Relaxed structures from a DFT study of an adlayer of atomic Al on Co(0001)

They can include metastable forms and reference structures, such as a clean host or a free molecule. Learned potentials proposed many of the starting structures, and made any amorphous part.

A slab (Al13Co64, net moment 96.7 μB), relaxed in rev-vdW-DF2 with the first 32 atoms held:
77
Lattice="9.913 0 0 -4.9565 8.5849 0 0 0 22.5" pbc="T T F"
Co 0 1.431 6
Co 2.478 1.431 6
Co 4.957 1.431 6
Co 7.435 1.431 6
Co -1.239 3.577 6
Co 1.239 3.577 6
Co 3.717 3.577 6
Co 6.196 3.577 6
Co -2.478 5.723 6
Co 0 5.723 6
Co 2.478 5.723 6
Co 4.957 5.723 6
Co -3.717 7.87 6
Co -1.239 7.87 6
Co 1.239 7.87 6
Co 3.717 7.87 6
Co 1.239 0.715 8.001
Co 3.717 0.715 8.001
Co 6.196 0.715 8.001
Co 8.674 0.715 8.001
Co 0 2.862 8.001
Co 2.478 2.862 8.001
Co 4.957 2.862 8.001
Co 7.435 2.862 8.001
Co -1.239 5.008 8.001
Co 1.239 5.008 8.001
Co 3.717 5.008 8.001
Co 6.196 5.008 8.001
Co -2.478 7.154 8.001
Co 0 7.154 8.001
Co 2.478 7.154 8.001
Co 4.957 7.154 8.001
Co 0.005 1.429 10.016
Co 4.948 1.428 10.017
Co 7.432 1.439 10.014
Co -1.244 3.579 10.032
Co 1.244 3.572 10.016
Co 3.71 3.573 10.016
Co 6.197 3.58 10.032
Co -2.479 5.72 10.032
Co -0.008 5.72 10.014
Co 2.478 5.735 10.024
Co 4.963 5.721 10.013
Co -3.716 7.878 10.016
Co -1.24 7.877 10.017
Co 1.247 7.864 10.025
Co 3.707 7.865 10.024
Co 2.477 1.432 10.057
Co 1.229 0.713 12.025
Co 3.721 0.712 12.024
Co 6.19 0.717 11.955
Co 8.671 0.719 11.954
Co 0 2.861 11.963
Co 2.477 2.871 12.025
Co 4.952 2.861 11.963
Co 7.431 2.856 12.024
Co -1.235 5.012 12.024
Co 1.238 5.006 11.954
Co 3.718 5.007 11.953
Co 6.188 5.013 12.024
Co -2.48 7.158 11.963
Co -0.004 7.154 11.955
Co 4.957 7.157 11.953
Co 2.477 7.155 12.055
Al 7.424 1.199 14.022
Al 2.484 4.529 14.022
Al 0.202 5.836 14.022
Al 4.752 5.849 14.024
Al 0.201 8.461 14.025
Al 4.747 8.473 14.023
Al 1.126 2.216 14.092
Al 3.833 2.206 14.089
Al -1.133 3.511 14.088
Al 6.076 3.52 14.087
Al -2.481 5.854 14.087
Al -2.481 8.454 14.09
Al 2.475 7.156 14.702

A slab (Al14Co64, net moment 98.1 μB), relaxed in rev-vdW-DF2 with the first 32 atoms held:
78
Lattice="9.913 0 0 -4.9565 8.5849 0 0 0 22.5" pbc="T T F"
Co 0 1.431 6
Co 2.478 1.431 6
Co 4.957 1.431 6
Co 7.435 1.431 6
Co -1.239 3.577 6
Co 1.239 3.577 6
Co 3.717 3.577 6
Co 6.196 3.577 6
Co -2.478 5.723 6
Co 0 5.723 6
Co 2.478 5.723 6
Co 4.957 5.723 6
Co -3.717 7.87 6
Co -1.239 7.87 6
Co 1.239 7.87 6
Co 3.717 7.87 6
Co 1.239 0.715 8.001
Co 3.717 0.715 8.001
Co 6.196 0.715 8.001
Co 8.674 0.715 8.001
Co 0 2.862 8.001
Co 2.478 2.862 8.001
Co 4.957 2.862 8.001
Co 7.435 2.862 8.001
Co -1.239 5.008 8.001
Co 1.239 5.008 8.001
Co 3.717 5.008 8.001
Co 6.196 5.008 8.001
Co -2.478 7.154 8.001
Co 0 7.154 8.001
Co 2.478 7.154 8.001
Co 4.957 7.154 8.001
Co -0.003 1.427 10.016
Co 2.476 1.433 10.03
Co 4.954 1.432 10.036
Co 7.431 1.433 10.03
Co -1.247 3.575 9.998
Co 1.24 3.576 9.998
Co 3.714 3.578 10.029
Co 6.193 3.578 10.028
Co -2.485 5.727 10.014
Co -0.002 5.731 9.998
Co 2.48 5.728 10.016
Co 4.953 5.724 10.028
Co -3.72 7.872 10.028
Co -1.241 7.872 10.029
Co 1.235 7.872 10.029
Co 3.713 7.872 10.029
Co -0.004 2.883 11.937
Co -1.227 5.001 11.935
Co 1.218 5 11.937
Co 1.228 0.729 12.003
Co 3.707 0.714 11.998
Co 6.2 0.713 11.999
Co 8.677 0.728 12.002
Co 2.459 2.873 11.988
Co 4.953 2.872 11.998
Co 7.446 2.872 11.99
Co 3.7 5.011 12.002
Co 6.204 5.01 12.001
Co -2.476 7.145 12.001
Co -0.003 7.14 11.99
Co 2.468 7.145 12.002
Co 4.952 7.157 12
Al -0.01 4.298 13.999
Al 4.951 1.434 14.075
Al 2.431 1.489 14.118
Al 7.467 1.488 14.13
Al -0.009 1.702 14.068
Al 3.644 3.589 14.119
Al 6.255 3.588 14.118
Al -2.259 5.596 14.057
Al 2.239 5.595 14.067
Al 4.948 5.713 14.087
Al -1.219 7.813 14.117
Al 1.205 7.813 14.131
Al -3.713 7.883 14.089
Al 3.693 7.883 14.097

A slab (Al14Co64, net moment 98.1 μB), relaxed in rev-vdW-DF2 with the first 32 atoms held:
78
Lattice="9.913 0 0 -4.9565 8.5849 0 0 0 22.5" pbc="T T F"
Co 0 1.431 6
Co 2.478 1.431 6
Co 4.957 1.431 6
Co 7.435 1.431 6
Co -1.239 3.577 6
Co 1.239 3.577 6
Co 3.717 3.577 6
Co 6.196 3.577 6
Co -2.478 5.723 6
Co 0 5.723 6
Co 2.478 5.723 6
Co 4.957 5.723 6
Co -3.717 7.87 6
Co -1.239 7.87 6
Co 1.239 7.87 6
Co 3.717 7.87 6
Co 1.239 0.715 8.001
Co 3.717 0.715 8.001
Co 6.196 0.715 8.001
Co 8.674 0.715 8.001
Co 0 2.862 8.001
Co 2.478 2.862 8.001
Co 4.957 2.862 8.001
Co 7.435 2.862 8.001
Co -1.239 5.008 8.001
Co 1.239 5.008 8.001
Co 3.717 5.008 8.001
Co 6.196 5.008 8.001
Co -2.478 7.154 8.001
Co 0 7.154 8.001
Co 2.478 7.154 8.001
Co 4.957 7.154 8.001
Co -0.003 1.434 10.031
Co 2.473 1.434 10.036
Co 4.953 1.432 10.036
Co 7.433 1.434 10.036
Co -1.243 3.579 10.031
Co 1.234 3.578 10.031
Co 3.712 3.57 10.015
Co 6.193 3.57 10.015
Co -2.474 5.729 10.015
Co -0.003 5.723 10.035
Co 2.467 5.728 10.013
Co 4.954 5.725 9.981
Co -3.714 7.877 10.015
Co -1.242 7.872 10.036
Co 1.235 7.872 10.034
Co 3.708 7.877 10.014
Co 3.729 5.02 11.933
Co 6.175 5.02 11.933
Co 4.951 7.14 11.934
Co 1.23 0.704 12.005
Co 3.706 0.722 12.006
Co 6.196 0.722 12.003
Co 8.673 0.703 12.004
Co -0.005 2.864 12.001
Co 2.484 2.875 12.005
Co 4.95 2.878 11.997
Co 7.418 2.875 12.004
Co -1.259 5.016 12.002
Co 1.249 5.015 12.002
Co -0.006 7.15 12.003
Co 2.484 7.149 11.991
Co -2.496 7.151 11.996
Al 4.956 5.725 13.999
Al 4.955 0.001 14.075
Al 1.256 2.137 14.1
Al 8.662 2.137 14.091
Al 3.744 2.207 14.138
Al 6.168 2.207 14.127
Al 0.001 4.307 14.087
Al 2.713 4.426 14.062
Al 7.203 4.427 14.054
Al -1.305 6.432 14.127
Al 1.306 6.431 14.127
Al 4.959 8.316 14.065
Al -2.517 8.532 14.136
Al 2.518 8.529 14.124

A slab (Al14Co64, net moment 98.2 μB), relaxed in rev-vdW-DF2 with the first 32 atoms held:
78
Lattice="9.913 0 0 -4.9565 8.5849 0 0 0 22.5" pbc="T T F"
Co 0 1.431 6
Co 2.478 1.431 6
Co 4.957 1.431 6
Co 7.435 1.431 6
Co -1.239 3.577 6
Co 1.239 3.577 6
Co 3.717 3.577 6
Co 6.196 3.577 6
Co -2.478 5.723 6
Co 0 5.723 6
Co 2.478 5.723 6
Co 4.957 5.723 6
Co -3.717 7.87 6
Co -1.239 7.87 6
Co 1.239 7.87 6
Co 3.717 7.87 6
Co 1.239 0.715 8.001
Co 3.717 0.715 8.001
Co 6.196 0.715 8.001
Co 8.674 0.715 8.001
Co 0 2.862 8.001
Co 2.478 2.862 8.001
Co 4.957 2.862 8.001
Co 7.435 2.862 8.001
Co -1.239 5.008 8.001
Co 1.239 5.008 8.001
Co 3.717 5.008 8.001
Co 6.196 5.008 8.001
Co -2.478 7.154 8.001
Co 0 7.154 8.001
Co 2.478 7.154 8.001
Co 4.957 7.154 8.001
Co -0.002 1.436 10.023
Co 2.477 1.438 10.03
Co 4.957 1.43 10.025
Co 7.432 1.433 10.02
Co -1.242 3.584 10.028
Co 1.24 3.576 10.007
Co 3.71 3.575 10.03
Co 6.194 3.578 10.022
Co -2.478 5.723 10.004
Co -0.007 5.722 10.028
Co 2.473 5.723 10.023
Co 4.952 5.724 10.018
Co -3.719 7.874 10.017
Co -1.241 7.87 10.023
Co 1.235 7.871 10.021
Co 3.715 7.871 10.017
Co 1.241 0.72 11.99
Co 3.71 0.714 11.985
Co 6.205 0.71 11.992
Co 8.673 0.718 11.983
Co 0.003 2.884 11.974
Co 2.459 2.874 12.002
Co 4.954 2.868 11.984
Co 7.443 2.868 11.991
Co -1.256 5.018 12.007
Co 1.221 4.995 11.974
Co 3.715 5.004 11.989
Co 6.201 5.024 11.969
Co -2.493 7.141 11.971
Co -0.002 7.144 11.991
Co 2.475 7.153 11.984
Co 4.964 7.151 11.99
Al 0.053 1.516 14.044
Al 6.264 3.666 14.046
Al 2.43 5.634 14.043
Al -1.282 7.767 14.048
Al 4.957 1.431 14.053
Al 2.465 1.472 14.116
Al 7.457 1.454 14.125
Al -1.182 3.623 14.134
Al 3.679 3.57 14.123
Al -0.012 5.651 14.134
Al 5.017 5.715 14.099
Al -3.68 7.827 14.111
Al 1.23 7.838 14.126
Al 3.731 7.862 14.068

A slab (Al16Co64, net moment 97.7 μB), relaxed in rev-vdW-DF2 with the first 32 atoms held:
80
Lattice="9.913 0 0 -4.9565 8.5849 0 0 0 22.5" pbc="T T F"
Co 0 1.431 6
Co 2.478 1.431 6
Co 4.957 1.431 6
Co 7.435 1.431 6
Co -1.239 3.577 6
Co 1.239 3.577 6
Co 3.717 3.577 6
Co 6.196 3.577 6
Co -2.478 5.723 6
Co 0 5.723 6
Co 2.478 5.723 6
Co 4.957 5.723 6
Co -3.717 7.87 6
Co -1.239 7.87 6
Co 1.239 7.87 6
Co 3.717 7.87 6
Co 1.239 0.715 8.001
Co 3.717 0.715 8.001
Co 6.196 0.715 8.001
Co 8.674 0.715 8.001
Co 0 2.862 8.001
Co 2.478 2.862 8.001
Co 4.957 2.862 8.001
Co 7.435 2.862 8.001
Co -1.239 5.008 8.001
Co 1.239 5.008 8.001
Co 3.717 5.008 8.001
Co 6.196 5.008 8.001
Co -2.478 7.154 8.001
Co 0 7.154 8.001
Co 2.478 7.154 8.001
Co 4.957 7.154 8.001
Co -0.007 1.433 10.015
Co 2.471 1.433 10.015
Co 4.949 1.433 10.015
Co 7.428 1.433 10.015
Co -1.246 3.58 10.015
Co 1.232 3.58 10.014
Co 3.71 3.58 10.015
Co 6.188 3.58 10.015
Co -2.485 5.726 10.015
Co -0.007 5.726 10.014
Co 2.471 5.726 10.015
Co 4.949 5.726 10.015
Co -3.725 7.872 10.015
Co -1.246 7.873 10.015
Co 1.232 7.872 10.015
Co 3.71 7.872 10.015
Co 1.23 0.719 11.987
Co 3.708 0.719 11.987
Co 6.186 0.718 11.987
Co 8.665 0.718 11.987
Co -0.009 2.865 11.986
Co 2.469 2.865 11.987
Co 4.947 2.864 11.987
Co 7.425 2.865 11.986
Co -1.248 5.011 11.986
Co 1.23 5.011 11.986
Co 3.708 5.011 11.986
Co 6.187 5.011 11.986
Co -2.488 7.157 11.986
Co -0.009 7.157 11.986
Co 2.469 7.158 11.987
Co 4.947 7.157 11.987
Al -0.003 1.433 14.081
Al 2.474 1.433 14.084
Al 4.953 1.432 14.085
Al 7.431 1.433 14.081
Al -1.242 3.579 14.078
Al 1.235 3.578 14.082
Al 3.713 3.578 14.081
Al 6.192 3.579 14.082
Al -2.482 5.725 14.082
Al -0.004 5.724 14.08
Al 2.474 5.724 14.08
Al 4.953 5.724 14.082
Al -3.721 7.871 14.08
Al -1.243 7.871 14.078
Al 1.235 7.871 14.082
Al 3.713 7.871 14.083

A slab (Al16Co64, net moment 97.8 μB), relaxed in rev-vdW-DF2 with the first 32 atoms held:
80
Lattice="9.913 0 0 -4.9565 8.5849 0 0 0 22.5" pbc="T T F"
Co 0 1.431 6
Co 2.478 1.431 6
Co 4.957 1.431 6
Co 7.435 1.431 6
Co -1.239 3.577 6
Co 1.239 3.577 6
Co 3.717 3.577 6
Co 6.196 3.577 6
Co -2.478 5.723 6
Co 0 5.723 6
Co 2.478 5.723 6
Co 4.957 5.723 6
Co -3.717 7.87 6
Co -1.239 7.87 6
Co 1.239 7.87 6
Co 3.717 7.87 6
Co 1.239 0.715 8.001
Co 3.717 0.715 8.001
Co 6.196 0.715 8.001
Co 8.674 0.715 8.001
Co 0 2.862 8.001
Co 2.478 2.862 8.001
Co 4.957 2.862 8.001
Co 7.435 2.862 8.001
Co -1.239 5.008 8.001
Co 1.239 5.008 8.001
Co 3.717 5.008 8.001
Co 6.196 5.008 8.001
Co -2.478 7.154 8.001
Co 0 7.154 8.001
Co 2.478 7.154 8.001
Co 4.957 7.154 8.001
Co -0.004 1.433 10.018
Co 2.474 1.434 10.018
Co 4.952 1.433 10.018
Co 7.43 1.433 10.018
Co -1.243 3.58 10.018
Co 1.235 3.579 10.018
Co 3.713 3.579 10.017
Co 6.191 3.58 10.018
Co -2.482 5.726 10.017
Co -0.005 5.726 10.018
Co 2.474 5.726 10.018
Co 4.952 5.726 10.018
Co -3.722 7.872 10.018
Co -1.244 7.872 10.019
Co 1.235 7.872 10.017
Co 3.713 7.872 10.018
Co 1.234 0.719 11.99
Co 3.711 0.72 11.989
Co 6.19 0.717 11.99
Co 8.668 0.719 11.99
Co -0.006 2.865 11.989
Co 2.473 2.865 11.991
Co 4.95 2.865 11.99
Co 7.429 2.865 11.989
Co -1.246 5.012 11.99
Co 1.233 5.011 11.989
Co 3.711 5.01 11.988
Co 6.191 5.011 11.99
Co -2.485 7.156 11.989
Co -0.004 7.158 11.989
Co 2.472 7.158 11.99
Co 4.951 7.158 11.989
Al -0.002 1.432 14.086
Al 2.477 1.432 14.09
Al 4.954 1.432 14.084
Al 7.433 1.432 14.084
Al -1.241 3.578 14.084
Al 1.237 3.578 14.085
Al 3.716 3.578 14.09
Al 6.194 3.578 14.085
Al -2.48 5.724 14.095
Al -0.002 5.725 14.085
Al 2.476 5.724 14.083
Al 4.955 5.724 14.081
Al -3.719 7.87 14.086
Al -1.241 7.871 14.078
Al 1.237 7.871 14.094
Al 3.715 7.871 14.087

A slab (Al16Co64, net moment 97.6 μB), relaxed in rev-vdW-DF2 with the first 32 atoms held:
80
Lattice="9.913 0 0 -4.9565 8.5849 0 0 0 22.5" pbc="T T F"
Co 0 1.431 6
Co 2.478 1.431 6
Co 4.957 1.431 6
Co 7.435 1.431 6
Co -1.239 3.577 6
Co 1.239 3.577 6
Co 3.717 3.577 6
Co 6.196 3.577 6
Co -2.478 5.723 6
Co 0 5.723 6
Co 2.478 5.723 6
Co 4.957 5.723 6
Co -3.717 7.87 6
Co -1.239 7.87 6
Co 1.239 7.87 6
Co 3.717 7.87 6
Co 1.239 0.715 8.001
Co 3.717 0.715 8.001
Co 6.196 0.715 8.001
Co 8.674 0.715 8.001
Co 0 2.862 8.001
Co 2.478 2.862 8.001
Co 4.957 2.862 8.001
Co 7.435 2.862 8.001
Co -1.239 5.008 8.001
Co 1.239 5.008 8.001
Co 3.717 5.008 8.001
Co 6.196 5.008 8.001
Co -2.478 7.154 8.001
Co 0 7.154 8.001
Co 2.478 7.154 8.001
Co 4.957 7.154 8.001
Co 0 1.435 10.019
Co 2.479 1.434 10.019
Co 4.957 1.434 10.019
Co 7.435 1.433 10.018
Co -1.239 3.58 10.019
Co 1.239 3.58 10.018
Co 3.718 3.58 10.019
Co 6.195 3.58 10.019
Co -2.478 5.726 10.018
Co 0 5.726 10.019
Co 2.478 5.726 10.019
Co 4.957 5.726 10.018
Co -3.717 7.873 10.019
Co -1.24 7.873 10.018
Co 1.239 7.873 10.019
Co 3.717 7.873 10.019
Co 1.239 0.719 11.994
Co 3.718 0.719 11.994
Co 6.196 0.719 11.994
Co 8.673 0.72 11.994
Co 0 2.865 11.994
Co 2.478 2.865 11.994
Co 4.956 2.866 11.994
Co 7.435 2.865 11.993
Co -1.239 5.012 11.994
Co 1.239 5.012 11.994
Co 3.718 5.012 11.994
Co 6.195 5.011 11.994
Co -2.478 7.158 11.993
Co 0 7.158 11.994
Co 2.478 7.158 11.994
Co 4.956 7.158 11.993
Al 0 0.006 14.093
Al 2.479 0.007 14.091
Al 4.957 0.007 14.094
Al 7.435 0.007 14.095
Al -1.239 2.153 14.089
Al 1.239 2.152 14.094
Al 3.717 2.153 14.092
Al 6.196 2.153 14.087
Al -2.478 4.299 14.095
Al 0 4.299 14.093
Al 2.478 4.299 14.091
Al 4.957 4.299 14.094
Al -3.717 6.445 14.088
Al -1.238 6.445 14.09
Al 1.239 6.445 14.093
Al 3.718 6.445 14.09

A slab (Co64, net moment 103.9 μB), relaxed in rev-vdW-DF2 with the first 32 atoms held:
64
Lattice="9.913 0 0 -4.9565 8.5849 0 0 0 22.5" pbc="T T F"
Co 0 1.431 6
Co 2.478 1.431 6
Co 4.957 1.431 6
Co 7.435 1.431 6
Co -1.239 3.577 6
Co 1.239 3.577 6
Co 3.717 3.577 6
Co 6.196 3.577 6
Co -2.478 5.723 6
Co 0 5.723 6
Co 2.478 5.723 6
Co 4.957 5.723 6
Co -3.717 7.87 6
Co -1.239 7.87 6
Co 1.239 7.87 6
Co 3.717 7.87 6
Co 1.239 0.715 8.001
Co 3.717 0.715 8.001
Co 6.196 0.715 8.001
Co 8.674 0.715 8.001
Co 0 2.862 8.001
Co 2.478 2.862 8.001
Co 4.957 2.862 8.001
Co 7.435 2.862 8.001
Co -1.239 5.008 8.001
Co 1.239 5.008 8.001
Co 3.717 5.008 8.001
Co 6.196 5.008 8.001
Co -2.478 7.154 8.001
Co 0 7.154 8.001
Co 2.478 7.154 8.001
Co 4.957 7.154 8.001
Co 0.009 1.426 10.04
Co 2.487 1.426 10.04
Co 4.965 1.426 10.041
Co 7.444 1.426 10.04
Co -1.23 3.572 10.042
Co 1.248 3.572 10.042
Co 3.726 3.572 10.04
Co 6.205 3.572 10.04
Co -2.469 5.718 10.04
Co 0.009 5.718 10.042
Co 2.487 5.718 10.04
Co 4.965 5.718 10.04
Co -3.708 7.864 10.04
Co -1.23 7.864 10.04
Co 1.248 7.864 10.04
Co 3.726 7.864 10.04
Co 1.244 0.712 11.982
Co 3.722 0.712 11.982
Co 6.202 0.712 11.982
Co 8.68 0.712 11.982
Co 0.005 2.858 11.983
Co 2.484 2.858 11.983
Co 4.962 2.86 11.982
Co 7.44 2.858 11.983
Co -1.234 5.005 11.983
Co 1.245 5.005 11.983
Co 3.723 5.005 11.982
Co 6.201 5.005 11.982
Co -2.473 7.151 11.982
Co 0.006 7.152 11.983
Co 2.484 7.151 11.982
Co 4.962 7.151 11.982
